Relaxed structures from a DFT study of O at the (11-21)[1-100] symmetric tilt grain boundary in hcp Ru

They can include metastable forms and reference structures, such as a clean host or a free molecule. Learned potentials proposed many of the starting structures, and made any amorphous part.

A periodic cell (ORu160), relaxed in r2SCAN with the first 28 atoms held:
161
Lattice="9.3673 0 0 -4.6836 8.9433 0 0 0 25.8807" pbc="T T T"
Ru 2.342 2.517 0
Ru 7.025 2.517 0
Ru 0 6.989 0
Ru 4.684 6.989 0
Ru 1.033 0.376 0.723
Ru 5.717 0.376 0.723
Ru -1.309 4.848 0.723
Ru 3.375 4.848 0.723
Ru 0.158 2.822 1.337
Ru 4.842 2.822 1.337
Ru -2.184 7.294 1.337
Ru 2.5 7.294 1.337
Ru 3.35 0.806 1.944
Ru 8.034 0.806 1.944
Ru 1.008 5.278 1.944
Ru 5.692 5.278 1.944
Ru 1.333 0.806 23.937
Ru 6.017 0.806 23.937
Ru -1.008 5.278 23.937
Ru 3.675 5.278 23.937
Ru -0.158 2.822 24.543
Ru 4.526 2.822 24.543
Ru -2.5 7.294 24.543
Ru 2.184 7.294 24.543
Ru 3.65 0.376 25.157
Ru 8.334 0.376 25.157
Ru 1.309 4.848 25.157
Ru 5.992 4.848 25.157
Ru 2.496 3.225 2.601
Ru 7.179 3.225 2.602
Ru 0.154 7.697 2.601
Ru 4.837 7.697 2.601
Ru 0.972 1.197 3.242
Ru 5.655 1.198 3.242
Ru -1.37 5.669 3.241
Ru 3.313 5.669 3.241
Ru 0.187 3.65 3.878
Ru 4.871 3.65 3.878
Ru -2.154 8.122 3.878
Ru 2.529 8.121 3.878
Ru 3.308 1.618 4.529
Ru 7.992 1.619 4.529
Ru 0.966 6.09 4.529
Ru 5.65 6.09 4.529
Ru 2.525 4.059 5.178
Ru 7.209 4.06 5.177
Ru 0.183 8.531 5.177
Ru 4.867 8.531 5.177
Ru 0.969 2.027 5.822
Ru 5.653 2.028 5.821
Ru -1.373 6.499 5.82
Ru 3.311 6.499 5.818
Ru 0.18 4.465 6.454
Ru 4.863 4.465 6.454
Ru -2.162 8.936 6.457
Ru 2.523 8.937 6.455
Ru 3.311 2.43 7.091
Ru 7.994 2.432 7.091
Ru 0.97 6.9 7.09
Ru 5.652 6.9 7.089
Ru 0.184 0.399 7.733
Ru 4.867 0.4 7.731
Ru -2.158 4.869 7.737
Ru 2.528 4.868 7.729
Ru 0.969 2.839 8.38
Ru 5.65 2.839 8.384
Ru -1.374 7.312 8.38
Ru 3.307 7.312 8.381
Ru 2.53 0.81 9.034
Ru 7.211 0.813 9.031
Ru 0.185 5.276 9.037
Ru 4.872 5.28 9.031
Ru -1.367 3.261 9.676
Ru 3.311 3.262 9.674
Ru -3.707 7.732 9.668
Ru 0.965 7.729 9.655
Ru 0.16 1.239 10.306
Ru 4.835 1.239 10.306
Ru -2.181 5.701 10.311
Ru 2.49 5.698 10.307
Ru 1.011 3.643 10.981
Ru 5.693 3.653 10.974
Ru -1.343 8.119 10.968
Ru 3.348 8.134 10.95
Ru 2.5 1.618 11.592
Ru 7.189 1.644 11.586
Ru 0.171 6.112 11.576
Ru 4.812 6.113 11.563
Ru -1.294 4.091 12.21
Ru 3.386 4.066 12.199
Ru -3.675 8.55 12.185
Ru 1.058 8.561 12.16
Ru 0.006 1.936 12.918
Ru 4.696 1.932 12.919
Ru -2.397 6.408 12.92
Ru 2.405 6.395 12.855
Ru 1.297 4.083 13.629
Ru 6.007 4.066 13.641
Ru -1.072 8.563 13.603
Ru 3.636 8.555 13.646
Ru -0.248 6.048 14.229
Ru 4.547 6.074 14.221
Ru 2.182 1.641 14.272
Ru 6.866 1.66 14.286
Ru 1.204 8.022 14.604
Ru -3.344 8.14 14.848
Ru -1.007 3.644 14.88
Ru 3.687 3.655 14.881
Ru -0.146 1.248 15.549
Ru 4.547 1.239 15.518
Ru -2.495 5.711 15.53
Ru 2.169 5.673 15.516
Ru 3.885 7.61 16.135
Ru 1.372 3.272 16.183
Ru 6.026 3.339 16.162
Ru -0.968 7.747 16.176
O 2.115 8.321 16.279
Ru 2.153 0.814 16.82
Ru -0.21 5.275 16.808
Ru 4.489 5.26 16.842
Ru 6.845 1.147 16.939
Ru 3.716 2.831 17.475
Ru -0.907 2.911 17.508
Ru -3.303 7.316 17.485
Ru 1.294 7.166 17.576
Ru -0.176 0.422 18.131
Ru 4.502 0.417 18.143
Ru 2.163 4.843 18.148
Ru -2.529 4.888 18.144
Ru 1.374 2.43 18.784
Ru 6.024 2.488 18.848
Ru -0.963 6.91 18.775
Ru 3.716 6.92 18.78
Ru 2.164 0.002 19.413
Ru 6.84 0.022 19.422
Ru -0.176 4.469 19.435
Ru 4.485 4.477 19.417
Ru -0.966 2.042 20.062
Ru 3.712 2.034 20.056
Ru -3.325 6.509 20.057
Ru 1.379 6.509 20.066
Ru 2.156 4.066 20.707
Ru 6.845 4.077 20.712
Ru -0.183 8.542 20.695
Ru 4.495 8.542 20.695
Ru 1.37 1.621 21.348
Ru 3.715 6.101 21.348
Ru 6.059 1.63 21.353
Ru -0.969 6.111 21.353
Ru -0.189 3.661 22.003
Ru 4.495 3.654 22.002
Ru -2.534 8.128 21.998
Ru 2.153 8.128 22
Ru 3.711 1.199 22.636
Ru 8.396 1.204 22.636
Ru 1.369 5.672 22.647
Ru 6.054 5.677 22.641
Ru 2.186 3.224 23.278
Ru 6.868 3.231 23.28
Ru -0.156 7.699 23.281
Ru 4.525 7.702 23.278

A periodic cell (ORu159), relaxed in r2SCAN with the first 28 atoms held:
160
Lattice="9.3673 0 0 -4.6836 8.9433 0 0 0 25.8807" pbc="T T T"
Ru 2.342 2.517 0
Ru 7.025 2.517 0
Ru 0 6.989 0
Ru 4.684 6.989 0
Ru 1.033 0.376 0.723
Ru 5.717 0.376 0.723
Ru -1.309 4.848 0.723
Ru 3.375 4.848 0.723
Ru 0.158 2.822 1.337
Ru 4.842 2.822 1.337
Ru -2.184 7.294 1.337
Ru 2.5 7.294 1.337
Ru 3.35 0.806 1.944
Ru 8.034 0.806 1.944
Ru 1.008 5.278 1.944
Ru 5.692 5.278 1.944
Ru 1.333 0.806 23.937
Ru 6.017 0.806 23.937
Ru -1.008 5.278 23.937
Ru 3.675 5.278 23.937
Ru -0.158 2.822 24.543
Ru 4.526 2.822 24.543
Ru -2.5 7.294 24.543
Ru 2.184 7.294 24.543
Ru 3.65 0.376 25.157
Ru 8.334 0.376 25.157
Ru 1.309 4.848 25.157
Ru 5.992 4.848 25.157
Ru 2.501 3.238 2.609
Ru 7.183 3.239 2.607
Ru 0.157 7.713 2.608
Ru 4.842 7.712 2.608
Ru 0.971 1.22 3.251
Ru 5.653 1.219 3.253
Ru -1.371 5.691 3.251
Ru 3.312 5.692 3.25
Ru 0.192 3.676 3.893
Ru 4.875 3.68 3.888
Ru -2.151 8.152 3.891
Ru 2.533 8.15 3.89
Ru 3.311 1.655 4.546
Ru 7.994 1.654 4.544
Ru 0.968 6.125 4.539
Ru 5.652 6.127 4.54
Ru 2.528 4.101 5.196
Ru 7.213 4.1 5.192
Ru 0.187 8.573 5.193
Ru 4.87 8.578 5.195
Ru 5.651 2.075 5.832
Ru -1.372 6.549 5.837
Ru 3.312 6.549 5.835
Ru 0.973 2.081 5.862
Ru 7.212 0.039 6.473
Ru 2.525 0.056 6.484
Ru 0.189 4.526 6.464
Ru 4.865 4.525 6.468
Ru 3.324 2.492 7.108
Ru 8.019 2.494 7.117
Ru 0.971 6.962 7.106
Ru 5.652 6.967 7.108
Ru -2.157 4.949 7.747
Ru 2.529 4.939 7.75
Ru 0.187 0.464 7.763
Ru 4.87 0.462 7.765
Ru 0.93 2.925 8.444
Ru 5.691 2.918 8.395
Ru -1.375 7.389 8.412
Ru 3.305 7.367 8.434
Ru 4.895 5.379 9.042
Ru 2.529 0.893 9.082
Ru 7.189 0.875 9.058
Ru 0.152 5.406 9.061
Ru -1.4 3.337 9.668
Ru 3.426 3.358 9.69
Ru -3.691 7.838 9.676
Ru 0.99 7.808 9.7
Ru 4.872 1.31 10.316
O 1.583 3.677 10.345
Ru -2.184 5.798 10.347
Ru 0.114 1.253 10.377
Ru 2.424 5.696 10.392
Ru 5.679 3.741 10.967
Ru 3.298 8.182 10.99
Ru -1.329 8.263 11.038
Ru 7.196 1.736 11.579
Ru 0.11 6.247 11.568
Ru 4.857 6.293 11.565
Ru 2.184 2.157 11.654
Ru -1.161 4.151 12.236
Ru 1.06 8.642 12.235
Ru -3.495 8.725 12.29
Ru 3.646 4.269 12.402
Ru 4.547 1.911 12.938
Ru -0.105 1.922 13.002
Ru -2.435 6.402 12.973
Ru 2.24 6.418 12.97
Ru 1.338 3.963 13.561
Ru 6.028 3.975 13.599
Ru -1.038 8.469 13.668
Ru 3.672 8.475 13.652
Ru 6.824 1.532 14.243
Ru 2.191 1.553 14.209
Ru -0.146 5.99 14.232
Ru 4.532 5.997 14.253
Ru -0.992 3.574 14.89
Ru 3.698 3.581 14.905
Ru 1.334 8.048 14.894
Ru -3.362 8.06 14.885
Ru 4.502 1.155 15.542
Ru -2.516 5.629 15.524
Ru 2.163 5.616 15.514
Ru -0.192 1.151 15.553
Ru 1.368 3.179 16.146
Ru 6.051 3.185 16.17
Ru -0.973 7.651 16.179
Ru 3.703 7.654 16.177
Ru 2.145 0.745 16.832
Ru 6.832 0.748 16.821
Ru -0.19 5.213 16.817
Ru 4.491 5.214 16.826
Ru -0.968 2.781 17.474
Ru 3.711 2.777 17.485
Ru -3.314 7.25 17.476
Ru 1.369 7.249 17.465
Ru 4.493 0.341 18.121
Ru 9.178 0.342 18.121
Ru 2.153 4.814 18.116
Ru 6.838 4.817 18.119
Ru 1.366 2.385 18.76
Ru 6.05 2.383 18.762
Ru -0.974 6.852 18.765
Ru 3.709 6.853 18.767
Ru -0.186 4.421 19.401
Ru 4.498 4.422 19.405
Ru -2.529 8.893 19.401
Ru 2.154 8.892 19.402
Ru -0.973 1.989 20.042
Ru 3.712 1.989 20.042
Ru -3.315 6.461 20.042
Ru 1.368 6.46 20.042
Ru 2.155 4.026 20.685
Ru 6.838 4.026 20.687
Ru -0.188 8.495 20.688
Ru 4.495 8.497 20.69
Ru 1.372 1.59 21.339
Ru 6.056 1.59 21.339
Ru -0.97 6.062 21.338
Ru 3.714 6.062 21.339
Ru -0.189 3.627 21.991
Ru 4.495 3.626 21.991
Ru -2.53 8.099 21.99
Ru 2.152 8.099 21.991
Ru 3.709 1.181 22.629
Ru 8.393 1.181 22.629
Ru 1.368 5.652 22.628
Ru 6.052 5.653 22.629
Ru 2.186 3.214 23.27
Ru 6.869 3.214 23.27
Ru -0.156 7.686 23.27
Ru 4.528 7.686 23.27

A periodic cell (ORu160), relaxed in r2SCAN with the first 28 atoms held:
161
Lattice="9.3673 0 0 -4.6836 8.9433 0 0 0 25.8807" pbc="T T T"
Ru 2.342 2.517 0
Ru 7.025 2.517 0
Ru 0 6.989 0
Ru 4.684 6.989 0
Ru 1.033 0.376 0.723
Ru 5.717 0.376 0.723
Ru -1.309 4.848 0.723
Ru 3.375 4.848 0.723
Ru 0.158 2.822 1.337
Ru 4.842 2.822 1.337
Ru -2.184 7.294 1.337
Ru 2.5 7.294 1.337
Ru 3.35 0.806 1.944
Ru 8.034 0.806 1.944
Ru 1.008 5.278 1.944
Ru 5.692 5.278 1.944
Ru 1.333 0.806 23.937
Ru 6.017 0.806 23.937
Ru -1.008 5.278 23.937
Ru 3.675 5.278 23.937
Ru -0.158 2.822 24.543
Ru 4.526 2.822 24.543
Ru -2.5 7.294 24.543
Ru 2.184 7.294 24.543
Ru 3.65 0.376 25.157
Ru 8.334 0.376 25.157
Ru 1.309 4.848 25.157
Ru 5.992 4.848 25.157
Ru 2.497 3.223 2.597
Ru 7.18 3.224 2.602
Ru 0.154 7.696 2.603
Ru 4.837 7.698 2.601
Ru 0.974 1.196 3.24
Ru 5.656 1.198 3.243
Ru -1.368 5.664 3.242
Ru 3.314 5.67 3.239
Ru 0.19 3.644 3.88
Ru 4.874 3.649 3.879
Ru -2.152 8.118 3.868
Ru 2.531 8.123 3.876
Ru 3.309 1.617 4.531
Ru 7.992 1.616 4.532
Ru 0.968 6.086 4.528
Ru 5.651 6.093 4.526
Ru 2.529 4.061 5.175
Ru 7.208 4.051 5.18
Ru 0.184 8.531 5.179
Ru 4.868 8.54 5.176
Ru 0.975 2.026 5.828
Ru 5.653 2.025 5.827
Ru -1.372 6.493 5.816
Ru 3.318 6.504 5.81
Ru 0.183 4.456 6.458
Ru 4.872 4.464 6.452
Ru -2.15 8.933 6.452
Ru 2.515 8.93 6.457
Ru 3.314 2.442 7.093
Ru 8.003 2.422 7.103
Ru 0.956 6.896 7.097
Ru 5.663 6.889 7.08
Ru 0.197 0.385 7.747
Ru 4.875 0.394 7.737
Ru -2.151 4.848 7.74
Ru 2.501 4.908 7.677
Ru 0.976 2.84 8.38
Ru 5.664 2.841 8.394
Ru -1.365 7.264 8.375
Ru 3.306 7.309 8.387
Ru 2.458 0.644 8.957
Ru 7.219 0.793 9.047
Ru 4.935 5.33 9.014
Ru 0.188 5.249 9.052
Ru 3.324 3.567 9.59
Ru -1.364 3.236 9.702
Ru -3.731 7.696 9.705
Ru 0.966 7.681 9.673
Ru 0.176 1.22 10.331
O 3.271 1.8 10.257
Ru -2.172 5.684 10.336
Ru 5.033 1.082 10.379
Ru 2.474 5.75 10.366
Ru 1.038 3.618 11.02
Ru 5.703 3.643 10.981
Ru -1.349 8.065 11.029
Ru 3.349 8.108 10.997
Ru 0.175 6.07 11.616
Ru 4.829 6.054 11.609
Ru 7.184 1.626 11.653
Ru 2.35 1.471 11.929
Ru -1.309 4.055 12.239
Ru 3.367 4.064 12.218
Ru -3.759 8.446 12.241
Ru 1.053 8.489 12.267
Ru 4.742 1.928 12.911
Ru 2.394 6.398 12.938
Ru 0.026 1.932 12.956
Ru -2.346 6.406 12.958
Ru 1.295 4.101 13.666
Ru 5.969 4.1 13.669
Ru -1.049 8.584 13.683
Ru 3.593 8.581 13.688
Ru 6.836 1.666 14.331
Ru -0.173 6.134 14.298
Ru 4.537 6.149 14.3
Ru 2.193 1.706 14.395
Ru -1.011 3.671 14.9
Ru 3.685 3.697 14.909
Ru 1.315 8.148 14.913
Ru -3.344 8.162 14.91
Ru -0.161 1.259 15.575
Ru 4.528 1.258 15.577
Ru -2.494 5.726 15.557
Ru 2.18 5.727 15.566
Ru 1.351 3.305 16.231
Ru 6.049 3.294 16.214
Ru -0.987 7.759 16.208
Ru 3.701 7.76 16.208
Ru -0.198 5.315 16.843
Ru 4.489 5.307 16.844
Ru 2.14 0.828 16.869
Ru 6.833 0.832 16.852
Ru -0.973 2.866 17.498
Ru 3.712 2.866 17.498
Ru -3.315 7.329 17.493
Ru 1.369 7.332 17.499
Ru -0.189 0.417 18.146
Ru 4.493 0.419 18.144
Ru -2.531 4.89 18.149
Ru 2.154 4.892 18.149
Ru 6.05 2.449 18.79
Ru 1.367 2.453 18.796
Ru -0.975 6.922 18.793
Ru 3.71 6.922 18.79
Ru 2.155 0.006 19.431
Ru 6.839 0.008 19.429
Ru -0.187 4.482 19.426
Ru 4.498 4.481 19.425
Ru -0.974 2.043 20.059
Ru 3.709 2.042 20.06
Ru -3.318 6.514 20.059
Ru 1.366 6.515 20.06
Ru 2.154 4.074 20.704
Ru 6.838 4.072 20.702
Ru -0.188 8.545 20.705
Ru 4.495 8.544 20.704
Ru 1.371 1.63 21.353
Ru 6.056 1.63 21.352
Ru -0.97 6.102 21.351
Ru 3.715 6.102 21.352
Ru -0.191 3.658 22.002
Ru 4.493 3.658 22.001
Ru -2.533 8.13 22.001
Ru 2.151 8.13 22.002
Ru 3.71 1.205 22.64
Ru 8.393 1.205 22.639
Ru 1.368 5.677 22.639
Ru 6.052 5.676 22.639
Ru 2.183 3.229 23.28
Ru 6.868 3.229 23.28
Ru -0.158 7.701 23.28
Ru 4.526 7.701 23.28

A periodic cell (ORu159), relaxed in r2SCAN with the first 28 atoms held:
160
Lattice="9.3673 0 0 -4.6836 8.9433 0 0 0 25.8807" pbc="T T T"
Ru 2.342 2.517 0
Ru 7.025 2.517 0
Ru 0 6.989 0
Ru 4.684 6.989 0
Ru 1.033 0.376 0.723
Ru 5.717 0.376 0.723
Ru -1.309 4.848 0.723
Ru 3.375 4.848 0.723
Ru 0.158 2.822 1.337
Ru 4.842 2.822 1.337
Ru -2.184 7.294 1.337
Ru 2.5 7.294 1.337
Ru 3.35 0.806 1.944
Ru 8.034 0.806 1.944
Ru 1.008 5.278 1.944
Ru 5.692 5.278 1.944
Ru 1.333 0.806 23.937
Ru 6.017 0.806 23.937
Ru -1.008 5.278 23.937
Ru 3.675 5.278 23.937
Ru -0.158 2.822 24.543
Ru 4.526 2.822 24.543
Ru -2.5 7.294 24.543
Ru 2.184 7.294 24.543
Ru 3.65 0.376 25.157
Ru 8.334 0.376 25.157
Ru 1.309 4.848 25.157
Ru 5.992 4.848 25.157
Ru 2.498 3.228 2.606
Ru 7.182 3.228 2.607
Ru 0.157 7.701 2.61
Ru 4.841 7.701 2.608
Ru 0.973 1.201 3.25
Ru 5.656 1.204 3.247
Ru -1.368 5.675 3.248
Ru 3.314 5.676 3.247
Ru 0.192 3.658 3.885
Ru 4.873 3.659 3.885
Ru -2.151 8.128 3.886
Ru 2.533 8.127 3.888
Ru 3.31 1.623 4.539
Ru 7.997 1.629 4.537
Ru 0.969 6.097 4.54
Ru 5.653 6.099 4.541
Ru 2.53 4.069 5.189
Ru 7.214 4.072 5.189
Ru 0.191 8.54 5.189
Ru 4.872 8.542 5.189
Ru 0.972 2.04 5.831
Ru 5.659 2.038 5.827
Ru -1.37 6.514 5.837
Ru 3.317 6.513 5.834
Ru 2.528 0.011 6.494
Ru 7.21 0.01 6.464
Ru 0.186 4.474 6.472
Ru 4.87 4.479 6.468
Ru 3.321 2.443 7.102
Ru 7.999 2.447 7.11
Ru 0.978 6.902 7.11
Ru 5.659 6.919 7.106
Ru 4.882 0.41 7.742
Ru 0.19 0.416 7.752
Ru -2.147 4.885 7.754
Ru 2.536 4.883 7.752
Ru 0.98 2.843 8.403
Ru 5.657 2.867 8.385
Ru -1.361 7.329 8.403
Ru 3.311 7.33 8.406
Ru 4.878 5.322 9.049
Ru 2.538 0.832 9.059
Ru 7.213 0.834 9.071
Ru 0.198 5.28 9.07
Ru -1.377 3.287 9.696
Ru 3.318 3.292 9.679
Ru 0.989 7.736 9.685
Ru -3.702 7.763 9.7
Ru 4.87 1.236 10.285
Ru 0.183 1.261 10.329
Ru -2.177 5.738 10.335
Ru 2.516 5.708 10.344
Ru 5.666 3.7 10.95
Ru 1.021 3.652 10.971
Ru -1.346 8.141 11.025
Ru 3.341 8.159 10.996
Ru 7.149 1.679 11.589
Ru 0.172 6.123 11.6
Ru 4.842 6.186 11.636
Ru -1.3 4.123 12.223
Ru 3.32 4.078 12.187
Ru 1.028 8.552 12.205
Ru -3.561 8.688 12.193
O 2.844 2.124 12.427
Ru 4.754 1.946 12.832
Ru 2.362 6.416 12.924
Ru -0.153 1.963 12.999
Ru -2.355 6.435 12.951
Ru 1.232 4.115 13.626
Ru 6.003 4.069 13.653
Ru -1.017 8.538 13.673
Ru 3.667 8.53 13.655
Ru 2.093 1.622 14.223
Ru 6.853 1.61 14.265
Ru -0.175 6.112 14.295
Ru 4.534 6.095 14.282
Ru -1.033 3.649 14.908
Ru 3.671 3.649 14.887
Ru -3.355 8.128 14.872
Ru 1.337 8.124 14.889
Ru -0.156 1.227 15.545
Ru 2.181 5.702 15.534
Ru 4.502 1.219 15.56
Ru -2.506 5.709 15.552
Ru 1.36 3.259 16.172
Ru 6.03 3.254 16.173
Ru -0.981 7.73 16.201
Ru 3.708 7.729 16.189
Ru 2.144 0.81 16.809
Ru 6.818 0.808 16.828
Ru -0.194 5.279 16.832
Ru 4.486 5.279 16.83
Ru -0.975 2.833 17.479
Ru 3.702 2.84 17.474
Ru -3.318 7.311 17.481
Ru 1.371 7.309 17.475
Ru -0.195 0.394 18.135
Ru 4.491 0.399 18.124
Ru -2.534 4.865 18.126
Ru 2.147 4.866 18.122
Ru 1.363 2.428 18.767
Ru 6.048 2.432 18.773
Ru -0.975 6.902 18.776
Ru 3.708 6.898 18.773
Ru -0.19 4.461 19.411
Ru 4.495 4.461 19.41
Ru -2.53 8.935 19.414
Ru 2.153 8.934 19.407
Ru -0.977 2.027 20.048
Ru 3.708 2.025 20.047
Ru -3.317 6.497 20.045
Ru 1.366 6.498 20.045
Ru 2.152 4.058 20.69
Ru 6.835 4.059 20.691
Ru -0.19 8.53 20.693
Ru 4.493 8.529 20.69
Ru 1.369 1.619 21.341
Ru 6.055 1.617 21.34
Ru -0.97 6.089 21.342
Ru 3.713 6.087 21.341
Ru -0.192 3.648 21.994
Ru 4.491 3.648 21.993
Ru -2.534 8.121 21.991
Ru 2.15 8.12 21.993
Ru 3.709 1.198 22.632
Ru 8.393 1.196 22.632
Ru 1.367 5.669 22.632
Ru 6.051 5.669 22.632
Ru 2.183 3.224 23.272
Ru 6.868 3.224 23.273
Ru -0.158 7.696 23.274
Ru 4.525 7.696 23.273

A periodic cell (ORu159), relaxed in r2SCAN with the first 28 atoms held:
160
Lattice="9.3673 0 0 -4.6836 8.9433 0 0 0 25.8807" pbc="T T T"
Ru 2.342 2.517 0
Ru 7.025 2.517 0
Ru 0 6.989 0
Ru 4.684 6.989 0
Ru 1.033 0.376 0.723
Ru 5.717 0.376 0.723
Ru -1.309 4.848 0.723
Ru 3.375 4.848 0.723
Ru 0.158 2.822 1.337
Ru 4.842 2.822 1.337
Ru -2.184 7.294 1.337
Ru 2.5 7.294 1.337
Ru 3.35 0.806 1.944
Ru 8.034 0.806 1.944
Ru 1.008 5.278 1.944
Ru 5.692 5.278 1.944
Ru 1.333 0.806 23.937
Ru 6.017 0.806 23.937
Ru -1.008 5.278 23.937
Ru 3.675 5.278 23.937
Ru -0.158 2.822 24.543
Ru 4.526 2.822 24.543
Ru -2.5 7.294 24.543
Ru 2.184 7.294 24.543
Ru 3.65 0.376 25.157
Ru 8.334 0.376 25.157
Ru 1.309 4.848 25.157
Ru 5.992 4.848 25.157
Ru 2.5 3.23 2.608
Ru 7.183 3.23 2.607
Ru 0.158 7.703 2.61
Ru 4.842 7.704 2.609
Ru 0.975 1.204 3.249
Ru 5.656 1.206 3.249
Ru -1.368 5.679 3.248
Ru 3.316 5.679 3.249
Ru 0.193 3.662 3.886
Ru 4.875 3.663 3.887
Ru -2.149 8.132 3.887
Ru 2.535 8.132 3.888
Ru 3.311 1.63 4.543
Ru 8 1.632 4.537
Ru 0.971 6.103 4.541
Ru 5.656 6.105 4.54
Ru 2.532 4.076 5.19
Ru 7.218 4.079 5.188
Ru 0.192 8.548 5.192
Ru 4.875 8.547 5.188
Ru 0.973 2.047 5.837
Ru 5.662 2.046 5.83
Ru -1.366 6.523 5.837
Ru 3.319 6.52 5.833
Ru 2.533 0.021 6.498
Ru 7.216 0.017 6.464
Ru 0.191 4.486 6.471
Ru 4.875 4.488 6.472
Ru 3.326 2.458 7.102
Ru 8.003 2.457 7.108
Ru 0.981 6.915 7.11
Ru 5.659 6.933 7.115
Ru 4.877 0.424 7.749
Ru 0.191 0.433 7.766
Ru -2.144 4.896 7.755
Ru 2.542 4.891 7.755
Ru 0.994 2.869 8.399
Ru 5.667 2.879 8.395
Ru -1.358 7.331 8.402
Ru 3.318 7.339 8.411
Ru 2.546 0.831 9.029
Ru 7.193 0.848 9.057
Ru 0.201 5.301 9.065
Ru 4.881 5.325 9.055
Ru -1.366 3.301 9.682
Ru 3.34 3.302 9.715
Ru -3.683 7.758 9.697
Ru 1 7.759 9.693
Ru 0.155 1.247 10.301
Ru 4.858 1.254 10.303
Ru -2.177 5.738 10.33
Ru 2.513 5.723 10.341
Ru 1.094 3.705 11.008
Ru 5.678 3.698 10.988
Ru -1.307 8.14 11.028
Ru 3.313 8.167 10.977
Ru 7.149 1.698 11.59
Ru 0.189 6.12 11.603
Ru 4.829 6.206 11.63
O 1.454 1.755 11.751
Ru -1.302 4.124 12.226
Ru 3.427 4.156 12.219
Ru 1.037 8.589 12.227
Ru -3.464 8.699 12.278
Ru 4.6 1.942 12.887
Ru 2.344 6.442 12.938
Ru -0.104 1.945 13.021
Ru -2.382 6.427 12.96
Ru 1.308 4.091 13.662
Ru 5.987 4.06 13.651
Ru 3.662 8.523 13.654
Ru -1.068 8.55 13.651
Ru 6.79 1.586 14.237
Ru 2.17 1.611 14.28
Ru -0.181 6.098 14.276
Ru 4.519 6.082 14.282
Ru -1.029 3.622 14.885
Ru 3.66 3.63 14.877
Ru -3.369 8.113 14.88
Ru 1.34 8.103 14.887
Ru 4.5 1.209 15.542
Ru -2.51 5.686 15.544
Ru 2.175 5.685 15.545
Ru -0.195 1.218 15.554
Ru 1.351 3.249 16.182
Ru 6.04 3.24 16.173
Ru -0.981 7.711 16.194
Ru 3.698 7.713 16.189
Ru 2.134 0.798 16.8
Ru 6.824 0.797 16.821
Ru -0.199 5.27 16.826
Ru 4.484 5.263 16.828
Ru -0.981 2.827 17.477
Ru 3.702 2.828 17.473
Ru -3.318 7.299 17.482
Ru 1.363 7.302 17.476
Ru -0.198 0.386 18.131
Ru 4.481 0.389 18.125
Ru -2.537 4.857 18.125
Ru 2.146 4.857 18.124
Ru 1.365 2.42 18.769
Ru 6.045 2.421 18.769
Ru -0.979 6.893 18.771
Ru 3.705 6.892 18.772
Ru -0.191 4.455 19.409
Ru 4.492 4.454 19.408
Ru -2.532 8.927 19.409
Ru 2.152 8.928 19.405
Ru -0.978 2.02 20.047
Ru 3.705 2.02 20.044
Ru -3.32 6.491 20.044
Ru 1.365 6.492 20.045
Ru 2.15 4.053 20.691
Ru 6.835 4.052 20.69
Ru -0.192 8.524 20.689
Ru 4.491 8.523 20.69
Ru 1.368 1.613 21.34
Ru 6.053 1.612 21.339
Ru -0.971 6.085 21.342
Ru 3.712 6.083 21.341
Ru -0.193 3.645 21.993
Ru 4.491 3.645 21.992
Ru -2.534 8.117 21.992
Ru 2.149 8.116 21.993
Ru 3.709 1.195 22.631
Ru 8.392 1.194 22.631
Ru 1.367 5.666 22.632
Ru 6.05 5.666 22.631
Ru 2.184 3.222 23.272
Ru 6.867 3.223 23.272
Ru -0.158 7.694 23.273
Ru 4.526 7.694 23.272
